Relaxed structures from a DFT study of an O vacancy holding one H in amorphous In-W oxide (In:W = 14:1)

They can include metastable forms and reference structures, such as a clean host or a free molecule. Learned potentials proposed many of the starting structures, and made any amorphous part.

A periodic cell (HIn56O95W4, charge +1), relaxed in r2SCAN:
156
Lattice="12.7187 0 0 0 12.7187 0 0 0 12.7187" pbc="T T T"
In 10.643 5.158 0.026
In 5.034 1.363 0.131
In 12.38 11.604 0.112
O 9.394 12.053 0.22
In 12.133 7.992 0.286
In 7.556 6.972 0.485
In 9.492 9.818 0.638
O 6.511 12.392 0.571
O 5.697 7.892 0.692
In 2.312 6.898 0.803
In 3.239 11.015 0.918
In 7.763 3.521 1.013
In 4.598 4.624 0.985
O 3.397 0.558 1.147
O 9.9 1.904 1.1
O 2.991 8.894 1.093
O 0.187 3.38 1.171
O 11.975 0.477 1.404
In 1.907 2.17 1.444
O 10.402 8.062 1.368
O 5.805 2.681 1.517
O 6.482 5.28 1.491
W 9.929 0.24 1.826
O 0.478 6.71 1.818
O 3.089 3.708 2.026
O 7.839 10.234 2.029
O 10.685 11.068 1.99
O 10.554 5.072 2.09
O 3.751 6.26 2.225
O 5.161 10.482 2.155
W 6.576 11.595 2.252
In 4.48 8.279 2.383
O 8.24 0.163 2.528
O 8.005 7.392 2.536
In 12.482 4.603 2.892
O 2.581 11.337 2.876
O 5.61 0.224 3.109
O 7.959 3.175 3.062
In 10.027 6.926 3.156
O 1.54 1.417 3.315
In 3.415 0.399 3.48
In 6.727 5.908 3.486
O 10.404 0.454 3.644
In 6.053 2.417 3.645
O 0.085 9.095 3.759
In 11.151 10.319 3.868
In 12.401 1.104 4.024
O 11.545 3.049 4.003
In 3.319 4.365 4.036
In 0.901 7.212 4.015
O 5.735 7.819 4.001
In 7.62 8.998 4.009
O 3.978 2.297 4.232
In 9.574 3.691 4.237
O 1.389 5.129 4.178
O 2.748 8.501 4.207
O 7.199 11.18 4.24
O 11.643 6.213 4.332
O 9.785 8.769 4.288
O 8.615 5.626 4.442
In 1.6 10.391 4.361
O 5.54 4.493 4.494
O 12.61 11.755 4.545
In 8.823 12.62 5.009
O 6.106 1.453 5.527
O 3.791 12.392 5.518
O 8.972 2.01 5.598
In 4.2 8.14 5.633
O 10.14 11.08 5.609
O 3.598 5.87 5.788
In 5.847 11.849 5.885
O 7.887 8.114 5.984
O 5.439 9.825 6.09
O 12.393 1.253 6.199
O 10.138 4.346 6.311
O 0.703 7.053 6.296
In 4.059 1.693 6.354
O 2.702 3.365 6.394
In 11.672 5.776 6.448
In 8.509 6.047 6.514
O 1.352 10.712 6.481
In 9.749 9.134 6.579
In 5.252 4.961 6.744
In 12.018 11.768 6.727
O 7.639 12.53 6.693
In 10.655 2.338 6.857
In 1.904 5.31 6.884
In 7.31 2.28 7.015
O 7.253 4.542 7.172
O 10.184 7.087 7.233
O 5.322 7.254 7.161
In 1.186 2.225 7.268
O 0.157 4.106 7.305
In 0.935 8.817 7.432
O 11.639 9.684 7.442
In 3.144 11.306 7.438
O 3.074 8.943 7.479
O 10.384 0.29 7.648
In 6.63 8.89 7.56
O 5.252 2.864 7.676
O 2.553 0.732 7.832
O 8.359 10.035 8.016
O 5.071 11.922 7.983
In 8.523 12.221 8.488
O 7.672 6.994 8.566
O 2.176 6.311 8.713
In 3.922 7.418 8.757
O 7.819 1.605 8.932
O 10.516 2.715 8.92
O 11.963 5.896 8.927
O 12.62 11.842 8.933
O 5.234 5.578 8.997
O 0.401 1.953 9.241
In 12.158 3.869 9.511
In 10.159 6.721 9.467
In 11.154 0.604 9.635
O 3.229 3.352 9.623
O 0.655 8.877 9.56
O 2.801 11.296 9.645
In 5.3 2.542 9.739
W 6.938 5.701 9.665
O 6.112 9.345 9.685
In 11.541 10.058 9.675
In 1.506 0.224 9.793
O 8.868 5.133 9.77
O 10.035 8.647 9.923
O 9.952 11.449 9.964
In 5.127 11.537 10.028
O 6.82 3.885 10.126
In 0.715 6.745 10.215
In 8.269 9.714 10.177
In 8.85 3.027 10.28
O 7.307 11.69 10.292
O 3.658 8.112 10.646
O 5.114 0.814 10.829
O 1.036 4.627 10.763
H 9.695 1.133 10.863
In 2.256 9.626 10.957
O 6.618 6.631 11.133
W 2.626 3.78 11.237
O 12.403 0.486 11.4
O 10.952 3.538 11.418
O 11.469 6.592 11.524
In 5.412 8.752 11.623
In 7.995 0.272 11.708
O 4.406 10.615 11.831
O 4.447 3.298 11.927
O 1.229 7.838 11.948
O 1.925 2.281 11.95
O 7.745 2.283 12.015
O 8.049 8.917 12.125
O 11.471 9.895 12.123
O 3.062 5.337 12.224
O 1.574 11.078 12.319
In 11.808 2.104 12.68
O 8.602 5.185 12.681

A periodic cell (HIn56O95W4, charge +1), relaxed in HSE06:
156
Lattice="12.7187 0 0 0 12.7187 0 0 0 12.7187" pbc="T T T"
In 11.758 2.125 0.034
O 8.572 5.226 0.013
In 12.393 11.643 0.017
In 5.035 1.394 0.133
In 12.129 8.012 0.292
O 9.366 12.038 0.284
In 7.538 7.005 0.486
O 6.555 12.449 0.617
O 5.739 7.989 0.663
In 9.501 9.814 0.659
In 2.311 6.991 0.763
In 3.224 11.057 0.869
In 7.71 3.559 1.019
In 4.544 4.653 1.037
O 3.042 8.957 1.036
O 9.893 1.837 1.146
O 3.418 0.574 1.161
O 0.183 3.318 1.256
O 11.958 0.401 1.431
O 10.404 8.068 1.384
In 1.937 2.19 1.511
O 5.789 2.69 1.535
O 6.435 5.306 1.503
O 0.507 6.829 1.805
W 9.97 0.187 1.872
O 10.603 5.11 2.039
O 7.817 10.222 2.017
O 3.107 3.717 2.134
O 3.754 6.353 2.114
O 5.153 10.526 2.12
O 10.64 11.029 2.061
In 4.501 8.318 2.35
W 6.585 11.59 2.258
O 7.997 7.364 2.545
O 8.296 0.072 2.688
O 2.556 11.325 2.845
In 12.457 4.589 2.912
O 5.654 0.217 3.143
O 7.939 3.201 3.066
In 10.031 6.909 3.14
O 1.558 1.382 3.35
In 3.442 0.341 3.483
In 6.704 5.893 3.495
O 10.453 0.471 3.668
In 6.046 2.411 3.655
O 0.093 9.082 3.873
In 11.163 10.284 3.902
In 12.417 1.11 4.044
O 11.518 3.052 4.007
In 0.917 7.202 3.996
O 5.72 7.837 4.001
In 7.645 8.965 3.974
O 1.386 5.137 4.129
In 3.255 4.231 4.182
O 2.76 8.492 4.21
O 7.106 11.055 4.242
O 3.996 2.214 4.264
In 9.548 3.664 4.272
O 11.643 6.204 4.32
O 9.784 8.733 4.302
O 8.6 5.614 4.445
In 1.618 10.389 4.362
O 5.498 4.49 4.504
O 12.616 11.747 4.593
In 8.825 12.619 4.958
O 6.133 1.463 5.55
O 3.855 12.324 5.483
O 8.967 2.001 5.609
In 4.192 8.078 5.635
O 10.119 11.07 5.582
O 3.589 5.874 5.845
In 5.89 11.844 5.861
O 7.843 8.147 5.992
O 12.371 1.284 6.195
O 2.71 3.401 6.313
O 10.143 4.327 6.326
O 0.686 7.019 6.318
O 5.214 9.89 6.317
In 4.084 1.631 6.372
In 11.66 5.76 6.423
In 8.491 6.071 6.495
O 1.448 10.678 6.476
In 9.718 9.146 6.572
O 7.686 12.452 6.641
In 12.015 11.768 6.704
In 5.248 4.952 6.753
In 10.621 2.311 6.882
In 7.301 2.329 7.01
In 1.907 5.339 6.951
O 7.25 4.551 7.125
In 1.18 2.274 7.187
O 10.172 7.082 7.204
O 5.332 7.254 7.184
O 0.183 4.132 7.323
In 3.369 11.037 7.323
In 0.905 8.818 7.387
O 11.632 9.698 7.393
O 3.022 8.797 7.482
In 6.614 8.893 7.594
O 10.415 0.269 7.652
O 2.558 0.782 7.657
O 5.225 2.882 7.677
O 8.348 10.032 8.019
O 5.085 12.065 7.987
In 8.539 12.242 8.467
O 7.678 6.958 8.568
O 7.913 1.619 8.842
O 2.183 6.25 8.8
In 3.916 7.359 8.782
O 10.564 2.682 8.945
O 12.632 11.821 8.906
O 5.246 5.558 9.007
O 11.932 5.86 8.954
O 0.46 1.905 9.196
In 10.136 6.71 9.428
In 1.625 0.166 9.453
In 12.181 3.833 9.522
O 0.625 8.867 9.515
O 2.858 11.23 9.516
In 11.195 0.588 9.628
In 11.528 10.035 9.615
In 5.228 2.618 9.748
O 3.19 3.34 9.673
W 6.95 5.684 9.672
O 6.155 9.387 9.703
O 8.868 5.118 9.798
O 10.034 8.633 9.875
O 9.979 11.429 9.932
In 5.175 11.62 10.009
O 6.831 3.859 10.085
In 0.665 6.74 10.222
In 8.3 9.751 10.185
In 8.858 2.998 10.27
O 7.347 11.747 10.295
O 3.68 8.18 10.619
O 5.125 0.884 10.83
H 9.608 1.097 10.807
O 0.997 4.609 10.781
In 2.227 9.642 10.881
O 6.627 6.603 11.125
W 2.588 3.797 11.281
O 12.228 0.561 11.449
O 10.938 3.542 11.446
O 11.471 6.621 11.537
In 5.394 8.847 11.616
In 8.031 0.3 11.746
O 4.441 10.716 11.798
O 1.216 7.875 11.904
O 1.916 2.339 12.047
O 7.774 2.317 12.038
O 4.421 3.344 11.968
O 8.107 8.922 12.11
O 2.991 5.341 12.25
O 11.469 9.909 12.163
O 1.581 11.095 12.242
In 10.601 5.191 12.705

A periodic cell (In56O96W4), relaxed in r2SCAN:
156
Lattice="12.7187 0 0 0 12.7187 0 0 0 12.7187" pbc="T T T"
In 10.655 5.201 0.029
In 5.169 1.363 0.102
In 12.4 11.607 0.068
In 12.159 8.019 0.281
O 9.305 11.982 0.299
In 7.546 6.905 0.478
O 6.495 12.266 0.621
O 5.699 7.859 0.698
In 9.464 9.781 0.685
In 2.339 6.876 0.799
In 3.276 11.008 0.927
In 7.691 3.444 1.005
In 4.561 4.578 1.015
O 3.456 0.56 1.108
O 0.061 3.253 1.096
O 3.008 8.865 1.113
O 9.733 1.889 1.151
O 11.841 0.463 1.299
In 1.853 2.126 1.316
O 10.423 8.03 1.361
O 6.465 5.252 1.471
O 5.668 2.712 1.627
W 9.889 0.209 1.846
O 0.493 6.674 1.794
O 2.934 3.728 1.974
O 10.649 11.03 2.031
O 10.571 5.058 2.089
O 7.817 10.162 2.083
O 5.133 10.423 2.23
O 3.75 6.219 2.281
W 6.554 11.543 2.291
In 4.492 8.247 2.405
O 8.022 7.345 2.515
O 8.223 0.09 2.651
In 12.515 4.544 2.826
O 2.567 11.346 2.861
O 5.602 0.186 3.147
O 7.92 3.2 3.071
O 1.505 1.368 3.196
In 10.041 6.906 3.155
In 3.406 0.42 3.439
In 6.743 5.856 3.472
O 10.427 0.451 3.641
In 6.028 2.405 3.683
O 0.105 9.084 3.722
In 11.162 10.294 3.884
In 12.413 1.094 4.013
O 11.557 3.041 4.005
In 3.315 4.378 3.982
In 0.902 7.19 3.993
O 5.756 7.766 4.013
In 7.627 8.955 4.017
O 3.929 2.303 4.248
In 9.58 3.686 4.197
O 1.376 5.102 4.17
O 2.761 8.482 4.205
O 11.661 6.204 4.313
O 9.798 8.738 4.3
In 1.62 10.375 4.349
O 7.186 11.112 4.298
O 8.622 5.619 4.441
O 5.534 4.474 4.507
O 12.621 11.74 4.546
In 8.806 12.594 4.981
O 6.09 1.443 5.536
O 3.785 12.383 5.504
O 8.978 2 5.571
In 4.206 8.107 5.641
O 10.139 11.071 5.609
O 3.611 5.864 5.771
In 5.839 11.82 5.885
O 7.896 8.096 6
O 5.427 9.791 6.108
O 12.436 1.251 6.179
O 10.151 4.351 6.265
O 0.717 7.058 6.273
In 4.065 1.673 6.376
In 11.687 5.776 6.42
O 2.749 3.373 6.457
In 8.528 6.028 6.516
O 1.364 10.688 6.469
In 9.754 9.125 6.588
In 5.25 4.918 6.749
In 12.036 11.763 6.72
O 7.638 12.546 6.688
In 10.69 2.341 6.789
In 1.921 5.317 6.87
In 7.333 2.251 7.005
O 7.269 4.529 7.177
O 10.2 7.077 7.231
O 5.333 7.219 7.174
In 1.211 2.227 7.272
O 0.181 4.121 7.269
In 0.951 8.802 7.436
O 11.651 9.678 7.436
In 3.14 11.3 7.439
O 3.087 8.93 7.488
O 10.406 0.299 7.629
In 6.636 8.875 7.568
O 5.299 2.831 7.699
O 2.565 0.719 7.832
O 8.359 10.04 8.011
O 5.077 11.895 7.971
In 8.547 12.219 8.472
O 7.673 6.999 8.567
O 2.199 6.329 8.689
O 10.598 2.779 8.813
In 3.953 7.408 8.764
O 7.855 1.599 8.932
O 12.027 5.937 8.906
O 12.647 11.851 8.903
O 5.279 5.528 9.012
O 0.437 1.974 9.23
In 12.233 3.906 9.484
In 10.228 6.746 9.478
In 11.196 0.632 9.606
O 3.307 3.407 9.581
O 0.671 8.89 9.564
O 2.803 11.286 9.644
O 8.923 5.167 9.731
W 6.982 5.688 9.66
O 6.127 9.337 9.691
In 11.558 10.084 9.664
In 1.534 0.241 9.835
In 5.395 2.521 9.775
O 10.042 8.679 9.884
In 5.125 11.542 10.027
O 9.959 11.472 9.961
In 8.971 3.059 10.172
O 6.941 3.861 10.158
In 0.761 6.761 10.218
In 8.277 9.733 10.186
O 7.306 11.707 10.291
O 1.118 4.668 10.74
O 3.683 8.09 10.652
O 4.931 0.798 10.777
In 2.292 9.624 10.96
O 9.842 1.37 11.107
O 6.652 6.614 11.131
W 2.708 3.795 11.197
O 11.058 3.717 11.341
O 12.539 0.461 11.358
O 11.464 6.65 11.513
In 5.44 8.737 11.632
In 8.104 0.289 11.667
O 4.408 10.582 11.828
O 2 2.278 11.853
O 4.503 3.326 11.904
O 1.254 7.847 11.954
O 8.052 8.887 12.122
O 11.462 9.901 12.123
O 7.228 2.069 12.177
O 3.119 5.36 12.221
O 1.593 11.029 12.356
In 11.559 2.059 12.532
O 8.604 5.088 12.678

A periodic cell (In56O96W4), relaxed in HSE06:
156
Lattice="12.7187 0 0 0 12.7187 0 0 0 12.7187" pbc="T T T"
O 8.585 5.11 0.009
In 5.171 1.402 0.112
In 12.142 8.019 0.284
O 9.298 11.979 0.309
In 7.547 6.929 0.488
O 6.501 12.285 0.642
O 5.748 7.932 0.656
In 9.472 9.788 0.697
In 2.331 6.963 0.783
In 3.279 11.04 0.905
In 7.643 3.48 1.019
O 3.474 0.571 1.122
In 4.519 4.611 1.077
O 3.062 8.922 1.067
O 9.771 1.849 1.155
O 0.078 3.203 1.158
O 11.841 0.405 1.26
In 1.889 2.145 1.391
O 10.432 8.063 1.393
O 6.435 5.282 1.489
O 5.643 2.74 1.648
O 0.511 6.774 1.79
W 9.905 0.186 1.851
O 10.623 5.104 2.039
O 2.953 3.737 2.081
O 7.804 10.161 2.078
O 10.615 11.025 2.067
O 3.749 6.31 2.187
O 5.14 10.448 2.222
W 6.566 11.544 2.293
In 4.536 8.272 2.354
O 8.021 7.334 2.531
O 8.244 0.061 2.675
In 12.496 4.537 2.831
O 2.574 11.325 2.86
O 7.913 3.182 3.067
In 10.045 6.899 3.143
O 5.629 0.181 3.165
O 1.516 1.325 3.232
In 3.429 0.369 3.454
In 6.728 5.853 3.485
O 10.44 0.456 3.633
In 6.019 2.4 3.69
O 0.097 9.079 3.803
In 11.16 10.279 3.892
In 12.411 1.098 4.023
O 11.533 3.039 3.984
In 0.909 7.188 3.988
O 5.748 7.774 3.997
In 7.634 8.941 4.014
In 3.251 4.256 4.127
O 1.363 5.109 4.13
In 9.558 3.643 4.216
O 2.746 8.48 4.24
O 3.938 2.232 4.27
O 11.658 6.204 4.305
O 9.792 8.723 4.31
In 1.615 10.373 4.349
O 7.169 11.074 4.293
O 8.617 5.585 4.426
O 5.501 4.471 4.506
O 12.611 11.741 4.563
In 8.799 12.573 4.96
O 3.822 12.345 5.512
O 6.089 1.459 5.555
O 8.97 1.973 5.573
In 4.213 8.107 5.638
O 10.128 11.06 5.594
O 3.603 5.845 5.82
In 5.848 11.779 5.892
O 7.895 8.068 6
O 12.411 1.272 6.175
O 5.431 9.767 6.156
O 10.161 4.319 6.265
O 0.715 7.034 6.293
In 4.071 1.647 6.387
O 2.723 3.371 6.372
In 11.692 5.749 6.388
In 8.541 6.008 6.489
O 1.377 10.687 6.464
In 9.749 9.106 6.573
In 12.022 11.757 6.7
O 7.638 12.497 6.66
In 10.653 2.305 6.807
In 5.264 4.929 6.754
In 1.929 5.335 6.935
In 7.313 2.266 6.999
O 7.271 4.512 7.119
In 1.197 2.243 7.229
O 10.207 7.044 7.208
O 5.322 7.217 7.19
O 0.207 4.148 7.279
In 0.948 8.804 7.402
O 11.649 9.67 7.397
In 3.149 11.285 7.431
O 3.073 8.915 7.483
O 10.41 0.276 7.627
In 6.657 8.846 7.582
O 5.264 2.848 7.707
O 2.555 0.73 7.765
O 8.371 10.019 8.002
O 5.063 11.89 7.986
In 8.546 12.206 8.447
O 7.691 6.942 8.563
O 2.208 6.329 8.741
O 7.946 1.591 8.846
O 10.639 2.755 8.822
In 3.943 7.418 8.761
O 12.013 5.915 8.939
O 12.62 11.85 8.872
O 5.304 5.52 9.023
O 0.484 1.992 9.2
In 10.212 6.727 9.447
In 12.247 3.891 9.497
O 0.66 8.897 9.528
In 11.167 0.607 9.609
O 3.269 3.44 9.627
In 11.546 10.061 9.6
O 2.776 11.314 9.622
In 1.504 0.238 9.748
W 6.997 5.666 9.672
O 6.193 9.319 9.7
In 5.297 2.615 9.791
O 8.934 5.138 9.761
O 10.048 8.656 9.843
O 9.965 11.439 9.93
In 5.144 11.615 10.032
In 8.974 3.022 10.122
O 6.949 3.825 10.121
In 0.727 6.775 10.222
In 8.307 9.744 10.189
O 7.325 11.736 10.287
O 3.695 8.155 10.624
O 4.959 0.861 10.778
O 1.096 4.683 10.757
In 2.273 9.647 10.923
O 9.813 1.358 11.088
O 6.681 6.579 11.131
W 2.672 3.834 11.245
O 12.533 0.48 11.315
O 11.089 3.686 11.367
O 11.453 6.656 11.527
In 5.436 8.797 11.608
In 8.091 0.301 11.7
O 4.436 10.644 11.794
O 1.988 2.345 11.94
O 4.481 3.374 11.935
O 1.238 7.88 11.925
O 8.116 8.886 12.112
O 11.464 9.901 12.141
O 7.225 2.072 12.232
O 3.061 5.369 12.264
O 1.607 11.035 12.331
In 11.588 2.049 12.559
In 10.626 5.195 12.709
In 12.415 11.61 12.71

A periodic cell (HIn56O95W4, charge -1), relaxed in r2SCAN:
156
Lattice="12.7187 0 0 0 12.7187 0 0 0 12.7187" pbc="T T T"
O 8.678 5.26 0.012
In 5.005 1.384 0.11
In 12.166 8.104 0.311
O 9.373 12.175 0.25
In 7.583 7.009 0.451
O 5.767 7.993 0.628
In 9.54 9.91 0.617
O 6.577 12.386 0.652
In 2.353 7.019 0.76
In 3.268 11.074 0.866
In 7.832 3.554 1.007
In 4.604 4.65 1.016
O 3.095 8.973 1.013
O 3.413 0.599 1.157
O 9.957 1.955 1.236
O 0.145 3.329 1.247
In 1.932 2.222 1.463
O 5.87 2.676 1.486
O 6.499 5.301 1.467
O 10.5 8.212 1.478
O 11.913 0.373 1.664
O 0.549 6.858 1.823
W 9.98 0.261 1.891
O 10.626 5.121 2.045
O 7.811 10.187 2.037
O 3.179 3.688 2.12
O 3.801 6.35 2.121
O 10.444 11.055 2.132
O 5.143 10.515 2.18
In 4.555 8.332 2.343
W 6.611 11.587 2.283
O 8.037 7.346 2.528
O 8.248 0.116 2.721
O 2.529 11.357 2.812
In 12.469 4.571 2.928
O 7.938 3.249 3.087
In 10.07 6.904 3.132
O 5.63 0.217 3.162
O 1.6 1.484 3.354
In 3.439 0.357 3.484
In 6.749 5.855 3.482
In 6.075 2.37 3.649
O 10.386 0.535 3.751
In 11.178 10.22 3.814
In 12.409 1.093 3.884
In 0.976 7.168 4.007
O 5.761 7.816 4.005
In 7.682 8.943 3.971
O 0.113 9.037 4.031
O 11.535 3.063 4.062
O 1.417 5.094 4.129
In 3.282 4.184 4.196
O 2.816 8.498 4.162
O 4.031 2.193 4.328
In 9.556 3.656 4.295
O 11.684 6.189 4.324
O 9.819 8.689 4.333
In 1.661 10.385 4.347
O 7.147 11.036 4.299
O 12.642 11.727 4.427
O 5.532 4.458 4.505
O 8.635 5.618 4.459
In 8.793 12.594 4.926
O 3.855 12.231 5.443
O 10.159 11.045 5.537
O 6.17 1.41 5.567
In 4.222 8.052 5.623
O 8.967 2.008 5.654
O 3.597 5.84 5.817
In 5.928 11.83 5.899
O 7.87 8.106 5.981
O 12.406 1.25 6.087
O 10.159 4.35 6.346
O 0.731 6.995 6.326
O 2.762 3.37 6.384
In 11.7 5.755 6.435
O 5.24 9.883 6.392
In 4.112 1.523 6.454
In 8.517 6.037 6.524
O 1.385 10.706 6.471
In 12.031 11.758 6.493
In 9.776 9.147 6.57
O 7.755 12.446 6.681
In 10.678 2.285 6.825
In 5.248 4.887 6.764
In 1.962 5.314 7.016
In 7.317 2.254 7.087
In 1.175 2.222 7.172
O 7.258 4.497 7.164
O 10.224 7.114 7.19
O 5.353 7.199 7.158
O 0.219 4.102 7.335
In 3.379 11.025 7.302
In 0.892 8.818 7.385
O 3.016 8.76 7.397
O 11.67 9.832 7.505
O 2.45 0.648 7.554
In 6.67 8.808 7.596
O 10.634 0.177 7.691
O 5.243 2.804 7.745
O 5.073 12.256 7.928
O 8.402 9.984 7.993
O 7.748 6.87 8.55
In 8.642 12.16 8.479
O 2.194 6.31 8.825
In 3.964 7.403 8.796
O 8.11 1.534 8.858
O 10.611 2.734 8.852
O 11.938 5.879 8.927
O 5.228 5.547 8.991
O 0.438 1.862 9.238
In 10.107 6.697 9.405
O 2.916 11.05 9.384
In 12.229 3.849 9.508
O 0.63 8.857 9.509
In 1.913 0.249 9.611
In 11.27 0.659 9.648
O 3.108 3.589 9.601
W 6.944 5.572 9.656
O 6.237 9.108 9.677
In 5.067 2.498 9.834
O 8.9 5.06 9.788
In 11.556 10.046 9.771
O 10.062 8.61 9.921
O 6.811 3.76 10.045
O 9.977 11.411 9.966
O 0.056 11.902 9.982
In 5.065 11.954 10.045
In 8.957 2.993 10.233
In 0.643 6.787 10.235
In 8.289 9.688 10.172
O 7.323 11.621 10.227
O 3.685 0.903 10.355
O 3.688 8.179 10.657
H 9.914 1.098 10.805
In 2.231 9.665 10.848
O 0.954 4.712 10.851
O 6.018 1.022 11.068
O 6.666 6.466 11.14
W 2.568 3.885 11.261
O 11.047 3.538 11.401
O 11.5 6.675 11.567
In 5.412 8.924 11.6
In 7.929 0.317 11.669
O 4.526 10.821 11.792
O 4.401 3.322 11.924
O 1.235 7.93 11.921
O 1.853 2.418 12.011
O 8.192 2.359 12.063
O 8.153 8.918 12.137
O 3.058 5.398 12.247
O 11.528 10.038 12.164
O 1.666 11.127 12.235
In 12.492 11.939 12.318
In 11.831 2.012 12.684
In 10.718 5.147 12.7

A periodic cell (HIn56O95W4, charge -1), relaxed in HSE06:
156
Lattice="12.7187 0 0 0 12.7187 0 0 0 12.7187" pbc="T T T"
In 11.825 1.989 0.021
In 4.999 1.405 0.14
O 8.698 5.241 0.051
In 12.196 8.135 0.335
O 9.367 12.207 0.283
In 7.615 7.007 0.43
O 5.84 8.04 0.565
In 2.381 7.075 0.738
In 9.589 9.941 0.651
O 6.577 12.394 0.686
In 3.263 11.085 0.856
In 7.836 3.534 1.003
In 4.606 4.658 1.02
O 3.196 8.99 0.952
O 3.416 0.597 1.166
O 9.902 1.977 1.26
O 0.159 3.295 1.284
In 1.955 2.233 1.5
O 5.893 2.668 1.497
O 6.502 5.301 1.451
O 10.627 8.355 1.619
O 11.858 0.452 1.748
O 0.624 7.005 1.833
W 9.958 0.293 1.925
O 10.725 5.213 1.985
O 3.844 6.389 2.048
O 3.214 3.688 2.145
O 7.818 10.205 2.053
O 5.163 10.518 2.189
O 10.438 11.107 2.167
In 4.64 8.332 2.278
W 6.617 11.586 2.305
O 8.065 7.339 2.51
O 8.234 0.12 2.758
O 2.544 11.332 2.822
In 12.457 4.548 2.946
O 7.92 3.266 3.097
In 10.093 6.915 3.12
O 5.626 0.209 3.18
O 1.595 1.446 3.36
In 3.438 0.333 3.501
In 6.771 5.83 3.456
In 6.064 2.364 3.658
O 10.347 0.565 3.788
In 11.167 10.175 3.791
In 12.39 1.087 3.882
O 11.5 3.062 4.046
In 0.981 7.178 4
O 5.773 7.806 3.975
In 7.685 8.927 3.973
O 1.43 5.107 4.069
In 3.274 4.171 4.221
O 2.795 8.494 4.191
O 0.092 9.029 4.17
O 4.025 2.18 4.333
In 9.525 3.621 4.327
O 11.695 6.182 4.314
O 7.13 11.016 4.308
O 8.643 5.605 4.441
O 9.798 8.671 4.353
In 1.644 10.382 4.352
O 12.62 11.719 4.418
O 5.52 4.469 4.492
In 8.784 12.566 4.942
O 10.151 11.02 5.517
O 3.866 12.228 5.462
O 6.155 1.411 5.584
In 4.23 8.058 5.608
O 8.937 2 5.686
O 3.595 5.83 5.847
In 5.919 11.816 5.912
O 7.852 8.095 5.99
O 12.371 1.261 6.082
O 10.158 4.332 6.339
O 0.716 6.968 6.343
In 4.097 1.532 6.444
O 2.723 3.38 6.359
In 11.693 5.734 6.401
O 5.241 9.868 6.406
In 8.502 6.036 6.487
O 1.387 10.714 6.468
In 12.004 11.74 6.461
In 9.763 9.142 6.567
O 7.745 12.411 6.684
In 10.643 2.262 6.838
In 5.249 4.893 6.758
In 1.953 5.319 7.037
In 1.143 2.236 7.138
In 7.288 2.258 7.096
O 7.248 4.493 7.122
O 10.218 7.09 7.147
O 5.337 7.217 7.163
O 0.213 4.12 7.345
In 0.875 8.818 7.347
In 3.38 10.996 7.301
O 2.994 8.75 7.378
O 2.436 0.69 7.517
O 11.662 9.827 7.481
In 6.67 8.802 7.619
O 10.626 0.155 7.681
O 5.218 2.806 7.745
O 5.062 12.204 7.949
O 8.401 9.964 7.998
O 7.771 6.823 8.537
In 8.624 12.143 8.487
O 8.117 1.523 8.835
O 10.606 2.732 8.848
O 2.17 6.305 8.842
In 3.926 7.388 8.767
O 5.241 5.56 8.979
O 11.895 5.858 8.981
O 0.424 1.856 9.21
In 10.05 6.681 9.317
O 2.871 11.062 9.364
In 1.904 0.259 9.545
In 12.218 3.836 9.512
O 0.607 8.847 9.476
In 11.271 0.648 9.617
O 3.126 3.621 9.64
W 6.945 5.546 9.645
O 6.321 9.062 9.719
In 11.546 10.028 9.741
In 5.037 2.51 9.844
O 8.895 5.03 9.801
O 10.075 8.575 9.879
O 9.97 11.374 9.947
O 6.797 3.74 10.008
O 0.05 11.903 9.965
In 5.049 11.993 10.052
In 8.95 2.963 10.215
In 0.601 6.79 10.246
In 8.329 9.684 10.203
O 7.333 11.628 10.249
O 3.663 0.921 10.294
O 3.688 8.239 10.588
H 9.977 1.085 10.806
O 0.948 4.7 10.842
In 2.187 9.671 10.803
O 5.98 1.026 11.093
O 6.697 6.405 11.134
W 2.554 3.904 11.283
O 11.079 3.498 11.424
O 11.548 6.696 11.643
In 5.367 8.964 11.573
In 7.889 0.304 11.71
O 4.542 10.867 11.779
O 1.251 7.949 11.895
O 8.193 2.343 12.038
O 1.869 2.444 12.048
O 4.394 3.332 11.955
O 8.303 8.883 12.16
O 11.546 10.053 12.16
O 1.664 11.092 12.235
O 3.033 5.403 12.256
In 12.512 11.948 12.255
In 10.727 5.135 12.658
